Relaxed structures: Fm-3m LiCl(100) on R-3m KPrO2(10-14)

9 cells of LiCl(100) on 4 of KPrO2(10-14), with [01-1] along [4-40-1]; the film is strained by −1.6% and −4.3% in the plane and +2.3% along its normal. The learned potential PET-MAD placed the film on the substrate, for up to three pairs of terminations. DFT then relaxed up to 6 Å on each side of the interface, with the rest of the substrate held and the rest of the film rigid, and the same atoms of each slab alone.

The interface (72 Cl, 28 K, 72 Li, 56 O and 28 Pr atoms), relaxed in r2SCAN+rVV10:
256
Lattice="7.2941 7.5 0 -7.2941 7.5 0 0 0 51.2" pbc="T T F"
K -3.642 4.317 6.852
K 0.005 4.317 6.852
K 3.652 4.317 6.852
K 0.005 11.817 6.852
Pr -0.003 0.464 7.029
O -5.473 6.493 6.963
O -1.826 6.493 6.963
O 1.821 6.493 6.963
O 5.468 6.493 6.963
Pr -3.65 7.964 7.029
Pr -0.003 7.964 7.029
Pr 3.644 7.964 7.029
O -1.825 2.133 7.218
O 1.822 2.133 7.218
O -1.825 9.633 7.218
O 1.822 9.633 7.218
O 0.001 0.746 9.38
O -3.646 8.246 9.38
O 0.001 8.246 9.38
O 3.648 8.246 9.38
Pr -1.827 2.377 9.587
Pr 1.82 2.377 9.587
K -5.468 6.087 9.643
K -1.821 6.087 9.643
K 1.826 6.088 9.643
K 5.473 6.088 9.643
Pr -1.827 9.877 9.587
Pr 1.82 9.877 9.587
O -3.647 3.954 9.829
O 0 3.954 9.829
O 3.647 3.954 9.829
O 0 11.454 9.829
O -1.823 2.56 12.082
O 1.823 2.56 12.082
O -1.824 10.06 12.082
O 1.823 10.06 12.082
K 0 0.406 12.271
Pr -3.647 4.156 12.271
Pr 0 4.156 12.271
Pr 3.647 4.156 12.271
K -3.647 7.906 12.271
K 0 7.906 12.271
K 3.647 7.906 12.271
Pr 0 11.656 12.271
O -5.471 5.753 12.46
O -1.824 5.753 12.46
O 1.823 5.753 12.46
O 5.471 5.753 12.46
O -3.647 4.333 14.695
O 0 4.333 14.695
O 3.647 4.333 14.695
O 0 11.833 14.695
K -1.824 2.18 14.885
K 1.823 2.18 14.885
Pr -5.471 5.93 14.885
Pr -1.824 5.93 14.885
Pr 1.823 5.93 14.885
Pr 5.471 5.93 14.885
K -1.824 9.68 14.885
K 1.823 9.68 14.885
O 0 0.026 15.073
O -3.647 7.526 15.073
O 0 7.526 15.073
O 3.647 7.526 15.073
O -5.471 6.107 17.309
O -1.824 6.107 17.309
O 1.823 6.107 17.309
O 5.471 6.107 17.309
Pr 0 0.203 17.498
K -3.647 3.953 17.498
K 0 3.953 17.498
K 3.647 3.953 17.498
Pr -3.647 7.703 17.498
Pr 0 7.703 17.498
Pr 3.647 7.703 17.498
K 0 11.453 17.498
O -5.471 9.299 17.687
O -1.824 9.299 17.687
O 1.823 9.299 17.687
O 5.471 9.3 17.687
O 0.002 0.389 19.916
O -3.663 7.88 19.93
O -0.013 7.851 19.945
O 3.646 7.866 19.935
Pr -1.829 1.937 20.143
Pr 1.816 1.954 20.136
K -5.486 5.711 20.07
K 5.483 5.727 20.094
Pr -1.829 9.443 20.146
Pr 1.811 9.43 20.147
K -1.855 5.747 20.171
K 1.829 5.757 20.171
O -0.01 11.045 20.339
O -0.011 3.642 20.414
O -3.667 11.104 20.376
O 3.651 11.059 20.359
O -1.789 2.14 22.488
O 1.788 2.165 22.475
O -1.87 9.639 22.503
O 1.807 9.62 22.523
O 1.821 12.751 22.631
Pr -0.011 3.735 22.714
Pr 3.588 11.228 22.68
Pr -3.615 11.273 22.687
Pr -0.009 11.302 22.671
O -1.817 12.779 22.697
K -3.749 7.498 22.812
K 0.001 14.95 22.84
K 3.721 7.497 22.928
K -0.016 7.572 22.977
O -1.91 5.266 23.094
O 1.822 5.267 23.145
Li -2.197 5.512 24.867
Li 1.907 5.496 24.971
Cl -0.508 10.343 25.808
Cl 4.37 10.389 25.792
Cl 1.953 2.67 25.915
Cl -2.828 7.747 25.889
Cl 1.937 7.902 25.859
Cl 4.262 5.29 25.971
Cl 6.722 7.822 25.99
Cl 1.839 12.844 26.005
Cl -0.262 5.281 26.077
Li -5.336 7.748 26.246
Li -2.928 10.258 26.236
Li 1.954 10.391 26.155
Li -0.584 12.844 26.166
Li -0.506 2.791 26.3
Li -0.447 7.83 26.338
Li 4.326 7.862 26.282
Li 1.931 2.877 28.536
Li 4.284 5.3 28.545
Li 1.971 12.812 28.463
Li -0.49 5.299 28.606
Cl -2.922 10.275 28.631
Cl 1.916 10.303 28.612
Cl -0.543 12.807 28.646
Cl -0.516 2.787 28.669
Cl -2.917 5.312 28.709
Li -2.941 7.719 28.653
Li 1.93 7.742 28.658
Cl -5.369 7.816 28.657
Cl -0.495 7.843 28.677
Cl 4.342 7.845 28.654
Li 6.786 7.789 28.674
Li -0.499 10.349 28.737
Li 4.34 10.41 28.67
Cl 1.922 5.31 28.753
Li -0.517 2.813 31.265
Cl 1.914 2.813 31.265
Li -2.948 5.313 31.265
Cl -0.517 5.313 31.265
Li 1.914 5.313 31.265
Cl 4.346 5.313 31.265
Li -5.38 7.813 31.265
Cl -2.948 7.813 31.265
Li -0.517 7.813 31.265
Cl 1.914 7.813 31.265
Li 4.346 7.813 31.265
Cl 6.777 7.813 31.265
Li -2.948 10.313 31.265
Cl -0.517 10.313 31.265
Li 1.914 10.313 31.265
Cl 4.346 10.313 31.265
Li -0.517 12.813 31.265
Cl 1.914 12.813 31.265
Cl -0.517 2.813 33.865
Li 1.914 2.813 33.865
Cl -2.948 5.313 33.865
Li -0.517 5.313 33.865
Cl 1.914 5.313 33.865
Li 4.346 5.313 33.865
Cl -5.38 7.813 33.865
Li -2.948 7.813 33.865
Cl -0.517 7.813 33.865
Li 1.914 7.813 33.865
Cl 4.346 7.813 33.865
Li 6.777 7.813 33.865
Cl -2.948 10.313 33.865
Li -0.517 10.313 33.865
Cl 1.914 10.313 33.865
Li 4.346 10.313 33.865
Cl -0.517 12.813 33.865
Li 1.914 12.813 33.865
Li -0.517 2.813 36.466
Cl 1.914 2.813 36.466
Li -2.948 5.313 36.466
Cl -0.517 5.313 36.466
Li 1.914 5.313 36.466
Cl 4.346 5.313 36.466
Li -5.38 7.813 36.466
Cl -2.948 7.813 36.466
Li -0.517 7.813 36.466
Cl 1.914 7.813 36.466
Li 4.346 7.813 36.466
Cl 6.777 7.813 36.466
Li -2.948 10.313 36.466
Cl -0.517 10.313 36.466
Li 1.914 10.313 36.466
Cl 4.346 10.313 36.466
Li -0.517 12.813 36.466
Cl 1.914 12.813 36.466
Cl -0.517 2.813 39.067
Li 1.914 2.813 39.067
Cl -2.948 5.313 39.067
Li -0.517 5.313 39.067
Cl 1.914 5.313 39.067
Li 4.346 5.313 39.067
Cl -5.38 7.813 39.067
Li -2.948 7.813 39.067
Cl -0.517 7.813 39.067
Li 1.914 7.813 39.067
Cl 4.346 7.813 39.067
Li 6.777 7.813 39.067
Cl -2.948 10.313 39.067
Li -0.517 10.313 39.067
Cl 1.914 10.313 39.067
Li 4.346 10.313 39.067
Cl -0.517 12.813 39.067
Li 1.914 12.813 39.067
Cl 1.915 2.811 41.636
Cl -0.516 5.311 41.636
Cl 4.346 5.311 41.636
Cl -2.948 7.811 41.636
Cl 1.915 7.811 41.636
Cl 6.778 7.811 41.636
Cl -0.516 10.311 41.636
Cl 4.346 10.311 41.636
Cl 1.915 12.811 41.636
Li -0.514 2.817 41.705
Li -2.945 5.317 41.705
Li 1.918 5.317 41.705
Li -5.376 7.817 41.705
Li -0.514 7.817 41.705
Li 4.349 7.817 41.705
Li -2.945 10.317 41.705
Li 1.918 10.317 41.705
Li -0.514 12.817 41.705
Li 1.915 2.815 44.091
Li -0.516 5.315 44.091
Li 4.347 5.315 44.091
Li -2.948 7.815 44.091
Li 1.915 7.815 44.091
Li 6.778 7.815 44.091
Li -0.516 10.315 44.091
Li 4.347 10.315 44.091
Li 1.915 12.815 44.091
Cl -0.516 2.811 44.282
Cl -2.947 5.311 44.282
Cl 1.915 5.311 44.282
Cl -5.379 7.811 44.282
Cl -0.516 7.811 44.282
Cl 4.347 7.811 44.282
Cl -2.947 10.311 44.282
Cl 1.915 10.311 44.282
Cl -0.516 12.811 44.282

The strained slab of Fm-3m LiCl(100) alone (72 Cl and 72 Li atoms), relaxed in r2SCAN+rVV10:
144
Lattice="7.2941 7.5 0 -7.2941 7.5 0 0 0 32" pbc="T T F"
Cl 1.852 2.815 6.879
Cl -0.579 5.316 6.877
Cl 4.283 5.316 6.878
Cl -3.011 7.817 6.881
Cl 1.852 7.816 6.879
Cl 6.714 7.817 6.882
Cl -0.579 10.316 6.884
Cl 4.284 10.316 6.883
Cl 1.852 12.815 6.881
Li -0.58 2.816 7.081
Li -3.01 5.32 7.08
Li 1.851 5.319 7.087
Li -5.443 7.824 7.082
Li -0.579 7.826 7.081
Li 4.282 7.826 7.081
Li -3.011 10.316 7.081
Li 1.851 10.313 7.082
Li -0.58 12.821 7.08
Li 1.851 2.819 9.447
Li -0.582 5.319 9.433
Li 4.285 5.319 9.432
Li 1.851 7.818 9.449
Li 1.851 12.819 9.432
Cl -0.581 2.817 9.533
Cl -3.012 5.317 9.533
Cl 1.852 5.317 9.53
Cl -5.442 7.816 9.533
Li -3.012 7.818 9.453
Cl -0.58 7.817 9.533
Cl 4.284 7.817 9.533
Li 6.715 7.818 9.456
Cl -3.011 10.317 9.533
Li -0.58 10.32 9.458
Cl 1.851 10.317 9.534
Li 4.282 10.32 9.455
Cl -0.578 12.817 9.533
Li -0.581 2.818 12.106
Cl 1.851 2.818 12.106
Li -3.012 5.318 12.106
Cl -0.581 5.318 12.106
Li 1.851 5.318 12.106
Cl 4.282 5.318 12.106
Li -5.443 7.818 12.106
Cl -3.012 7.818 12.106
Li -0.581 7.818 12.106
Cl 1.851 7.818 12.106
Li 4.282 7.818 12.106
Cl 6.714 7.818 12.106
Li -3.012 10.318 12.106
Cl -0.581 10.318 12.106
Li 1.851 10.318 12.106
Cl 4.282 10.318 12.106
Li -0.581 12.818 12.106
Cl 1.851 12.818 12.106
Cl -0.581 2.818 14.707
Li 1.851 2.818 14.707
Cl -3.012 5.318 14.707
Li -0.581 5.318 14.707
Cl 1.851 5.318 14.707
Li 4.282 5.318 14.707
Cl -5.443 7.818 14.707
Li -3.012 7.818 14.707
Cl -0.581 7.818 14.707
Li 1.851 7.818 14.707
Cl 4.282 7.818 14.707
Li 6.714 7.818 14.707
Cl -3.012 10.318 14.707
Li -0.581 10.318 14.707
Cl 1.851 10.318 14.707
Li 4.282 10.318 14.707
Cl -0.581 12.818 14.707
Li 1.851 12.818 14.707
Li -0.581 2.818 17.308
Cl 1.851 2.818 17.308
Li -3.012 5.318 17.308
Cl -0.581 5.318 17.308
Li 1.851 5.318 17.308
Cl 4.282 5.318 17.308
Li -5.443 7.818 17.308
Cl -3.012 7.818 17.308
Li -0.581 7.818 17.308
Cl 1.851 7.818 17.308
Li 4.282 7.818 17.308
Cl 6.714 7.818 17.308
Li -3.012 10.318 17.308
Cl -0.581 10.318 17.308
Li 1.851 10.318 17.308
Cl 4.282 10.318 17.308
Li -0.581 12.818 17.308
Cl 1.851 12.818 17.308
Cl -0.581 2.818 19.908
Li 1.851 2.818 19.908
Cl -3.012 5.318 19.908
Li -0.581 5.318 19.908
Cl 1.851 5.318 19.908
Li 4.282 5.318 19.908
Cl -5.443 7.818 19.908
Li -3.012 7.818 19.908
Cl -0.581 7.818 19.908
Li 1.851 7.818 19.908
Cl 4.282 7.818 19.908
Li 6.714 7.818 19.908
Cl -3.012 10.318 19.908
Li -0.581 10.318 19.908
Cl 1.851 10.318 19.908
Li 4.282 10.318 19.908
Cl -0.581 12.818 19.908
Li 1.851 12.818 19.908
Li -0.577 2.822 22.546
Cl 1.852 2.817 22.478
Li -3.008 5.322 22.546
Cl -0.58 5.316 22.478
Li 1.854 5.322 22.546
Cl 4.283 5.316 22.478
Li -5.44 7.822 22.546
Cl -3.011 7.816 22.478
Li -0.577 7.822 22.546
Cl 1.852 7.816 22.478
Li 4.286 7.822 22.546
Cl 6.714 7.816 22.478
Li -3.008 10.322 22.546
Cl -0.58 10.316 22.478
Li 1.854 10.322 22.546
Cl 4.283 10.316 22.478
Li -0.577 12.822 22.546
Cl 1.852 12.816 22.478
Li 1.852 2.821 24.932
Li -0.58 5.32 24.932
Li 4.283 5.321 24.932
Li -3.011 7.82 24.932
Li 1.852 7.82 24.932
Li 6.715 7.82 24.932
Li -0.58 10.32 24.932
Li 4.283 10.32 24.932
Li 1.852 12.82 24.932
Cl -0.579 2.816 25.123
Cl -3.011 5.316 25.123
Cl 1.852 5.316 25.123
Cl -5.442 7.816 25.123
Cl -0.579 7.816 25.123
Cl 4.283 7.816 25.123
Cl -3.011 10.316 25.123
Cl 1.852 10.316 25.123
Cl -0.579 12.816 25.123
